Relaxed surfaces of TiVC (I-42d)

Miller indices refer to the conventional cell with roughly a = 6.8 Å, c = 6.0 Å. A slab's termination, or an adsorbate's site, needn't be the most stable one. Unless it was free, the lattice is the bulk crystal's, which may come from another functional.

A (101) slab (12 C, 12 Ti and 12 V atoms), relaxed in PBEsol with the first 12 atoms held:
36
Lattice="5.7039 0 0 -1.581 5.4804 0 0 0 27.2584" pbc="T T F"
C 1.927 4.986 11.868
V 4.81 2.818 12.701
Ti 5.208 0.018 12.944
C 0.754 1.68 12.944
V 1.958 3.28 12.944
V 2.304 0.412 13.188
C 3.606 3.724 14.02
Ti 0.635 1.667 15.017
C 2.237 0.361 15.203
Ti 3.487 2.022 15.203
V -0.548 4.241 15.203
Ti 2.356 4.664 15.39
C -0.034 1.352 8.077
C 3.316 4.05 8.278
V -0.7 5.201 8.276
V 3.986 0.279 8.508
Ti 1.799 2.542 8.471
V 4.661 2.753 8.814
C 2.196 0.651 9.411
Ti 3.249 4.22 10.479
Ti 0.41 4.358 10.589
Ti 0.604 1.376 10.716
V 3.427 1.234 10.848
C 4.732 2.768 10.764
C -0.613 2.607 16.38
V 2.212 0.397 17.206
V 5.076 0.935 17.514
Ti 1.07 3.128 17.508
C 2.326 4.786 17.468
V 3.914 3.546 17.691
C 1.056 1.337 18.571
V 2.85 1.878 19.298
Ti 2.329 4.813 19.563
Ti -0.506 5.025 19.578
C 3.882 3.457 19.833
Ti -0.215 2.209 19.928

A (100) slab (16 C, 16 Ti and 16 V atoms), relaxed in PBEsol:
48
Lattice="6.0059 0 0 0 6.858 0 0 0 27.8493" pbc="T T F"
Ti 0.751 5.144 7.421
V 3.754 5.144 7.616
C 3.754 1.715 8.646
C 0.751 1.715 8.733
Ti 5.257 0.306 8.757
Ti 2.25 3.123 8.757
C 5.268 5.056 8.786
C 2.24 5.231 8.786
V 2.242 0.41 8.896
V 5.265 3.019 8.896
V 0.751 5.144 10.129
Ti 3.754 5.144 10.237
V 0.751 1.715 10.842
Ti 3.754 1.715 10.784
C 0.751 5.144 12.134
C 2.246 1.636 12.209
C 5.262 1.793 12.209
Ti 2.25 3.711 12.209
V 5.256 3.797 12.206
V 2.251 6.49 12.206
Ti 5.257 6.576 12.209
C 3.754 5.144 12.298
V 3.754 1.715 13.548
Ti 0.751 1.715 13.634
Ti 0.751 5.144 14.216
V 3.754 5.144 14.302
Ti 5.257 0.282 15.641
V 2.251 0.368 15.643
C 3.754 1.715 15.551
Ti 2.25 3.147 15.641
V 5.256 3.061 15.643
C 5.262 5.065 15.64
C 2.246 5.222 15.64
C 0.751 1.715 15.715
V 0.751 5.144 17.007
Ti 3.754 5.144 17.065
Ti 3.754 1.715 17.612
V 0.751 1.715 17.721
V 5.265 3.839 18.953
V 2.242 6.448 18.953
C 2.24 1.627 19.063
C 5.268 1.802 19.063
Ti 2.25 3.736 19.092
C 0.751 5.144 19.117
Ti 5.257 6.552 19.092
C 3.754 5.144 19.203
V 3.754 1.715 20.233
Ti 0.751 1.715 20.428

A (310) slab (20 C, 20 Ti and 20 V atoms), relaxed in PBEsol:
60
Lattice="6.0059 0 0 -3.0029 10.8435 0 0 0 25.4922" pbc="T T F"
Ti 3.704 2.727 8.226
C 2.4 9.774 8.241
C 0.66 6.66 8.261
Ti -0.857 8.101 8.252
V 0.832 2.679 8.407
C 3.717 6.652 8.356
V 2.206 7.901 8.356
V 0.876 0.03 8.613
Ti 0.681 10.729 8.573
Ti 2.211 5.245 8.707
V -0.807 5.393 8.828
C -0.745 3.403 9.36
C 2.269 3.286 9.542
Ti 5.243 1.506 10.32
V 2.292 1.414 10.396
Ti 0.713 6.984 10.398
C 0.776 0.068 10.542
V 3.778 6.989 10.465
C 3.782 0.041 10.635
V 2.296 9.532 10.581
V 3.78 3.919 10.688
Ti 0.724 3.917 10.795
Ti -0.739 9.474 10.805
C 2.25 7.713 11.592
C -0.747 7.564 11.747
V -0.735 5.667 12.494
Ti 2.244 5.766 12.452
Ti 0.712 0.415 12.564
V 3.797 0.406 12.635
C 3.759 4.333 12.657
C 0.756 4.342 12.835
V 0.794 8.269 12.858
Ti 3.715 8.26 12.929
Ti -0.759 2.909 13.04
V 2.268 3.008 12.998
C 2.256 1.11 13.746
C 5.253 0.962 13.901
Ti 3.727 4.757 14.698
Ti -0.739 10.044 14.687
V 0.777 4.756 14.804
C -2.227 8.607 14.95
C 0.779 8.633 14.857
V 2.296 9.986 14.911
V 0.775 1.686 15.027
Ti 3.716 1.691 15.094
V -0.711 7.261 15.096
Ti 2.24 7.169 15.172
C -0.734 5.389 15.95
C 2.258 5.272 16.132
V 2.196 3.282 16.664
Ti -0.792 3.429 16.785
V -2.127 8.645 16.879
Ti 0.681 8.789 16.919
V 5.209 0.773 17.136
C 0.714 2.023 17.136
V 3.835 5.996 17.086
Ti 2.146 0.573 17.24
C 3.662 2.015 17.231
Ti 0.701 5.948 17.266
C 2.4 9.744 17.251

A (112) slab (20 C, 20 Ti and 20 V atoms), relaxed in PBEsol with the first 20 atoms held:
60
Lattice="5.7039 0 0 0 9.6987 0 0 0 26.4639" pbc="T T F"
Ti 2.666 3.437 11.423
Ti 5.518 8.687 11.423
V 5.466 3.898 11.455
V 2.614 8.225 11.455
V 3.849 0.951 12.456
V 0.997 1.474 12.456
Ti 3.797 5.861 12.488
Ti 0.945 6.262 12.488
C 5.497 0.057 13.202
C 2.645 2.367 13.202
C 5.399 4.792 13.262
C 2.548 7.331 13.262
V 4.195 3.376 14.008
Ti 1.395 3.837 13.976
Ti 4.247 8.286 13.976
V 1.343 8.748 14.008
Ti 5.378 1.012 15.041
Ti 2.526 1.413 15.041
V 5.43 5.801 15.009
V 2.578 6.323 15.009
Ti 0.335 5.635 7.584
Ti 3.187 6.489 7.584
V 0.576 0.909 7.713
V 3.428 1.515 7.713
C 5.19 2.512 7.969
C 2.338 9.612 7.969
C 2.178 4.781 8.057
C 5.03 7.342 8.057
Ti 3.974 3.981 8.802
Ti 1.122 8.142 8.802
V 1.131 3.289 8.88
V 3.982 8.834 8.88
Ti 2.15 0.953 9.926
Ti 5.002 1.472 9.926
V 2.194 5.773 9.934
V 5.046 6.35 9.934
C 0.969 2.475 10.719
C 3.889 4.907 10.656
C 1.038 7.216 10.656
C 3.821 9.648 10.719
C 4.143 2.509 15.793
C 1.378 4.916 15.752
C 4.23 7.207 15.752
C 1.291 9.615 15.793
V 2.992 3.959 16.531
V 0.14 8.165 16.531
Ti 0.2 3.408 16.554
Ti 3.052 8.716 16.554
V 1.177 0.773 17.585
V 4.029 1.652 17.585
Ti 1.258 5.799 17.656
Ti 4.11 6.325 17.656
C 2.95 0.193 18.419
C 0.098 2.232 18.419
C 2.935 4.817 18.492
C 0.083 7.306 18.492
V 1.996 3.118 18.582
V 4.848 9.005 18.582
Ti 4.712 3.86 18.972
Ti 1.86 8.263 18.972

A (301) slab (20 C, 20 Ti and 20 V atoms), relaxed in PBEsol with the first 24 atoms held:
60
Lattice="6.858 0 0 -3.429 9.6394 0 0 0 25.8406" pbc="T T F"
V -1.715 8.439 10.932
Ti 0.283 3.751 11.278
V 3.06 3.751 11.278
C 5.062 3.751 11.278
V 1.715 8.702 11.623
C 1.715 2.377 11.888
Ti -1.715 5.663 12.081
V 0.369 0.945 12.346
Ti 3.146 0.945 12.346
C 5.225 0.945 12.346
Ti 1.715 5.865 12.611
C -1.715 9.152 12.804
V 5.144 2.826 13.069
V -0.369 7.777 13.414
C 1.633 7.777 13.414
Ti 3.712 7.777 13.414
V 1.715 3.089 13.759
C -1.715 6.403 14.024
Ti 5.144 0.05 14.218
Ti -0.283 4.971 14.482
C 1.796 4.971 14.482
V 3.798 4.971 14.482
Ti 1.715 0.252 14.747
C 5.144 3.539 14.941
V 1.489 0.579 7.492
V 3.683 1.866 7.682
C 1.743 2.414 7.919
Ti -0.386 2.545 8.249
C 5.236 0.86 8.348
C 4.488 3.482 8.259
Ti -1.769 7.374 8.419
V 2.625 3.959 8.924
Ti 0.314 9.226 9.067
C -1.81 9.259 9.137
V 3.029 9.363 9.364
V 5.092 4.699 9.591
C 1.738 7.922 9.688
Ti 1.813 1.582 9.937
C -1.618 6.572 10.234
V 0.415 6.59 10.285
Ti 3.14 6.573 10.259
Ti 4.923 1.875 10.353
C 1.715 5.109 10.548
V 1.62 6.87 15.199
V -0.381 2.127 15.518
Ti 3.721 2.115 15.538
C 1.634 2.203 15.549
V -1.662 7.134 15.868
C 5.151 0.815 16.24
Ti 1.759 4.12 16.346
V 0.429 8.939 16.528
C -1.604 9.028 16.634
Ti 3.145 9.013 16.597
Ti 5.09 4.268 16.869
V 3.212 6.278 17.148
V 1.756 1.239 17.187
C 1.758 7.623 17.158
Ti 0.339 6.251 17.576
C -1.742 6.107 17.768
Ti -1.664 7.999 18.362
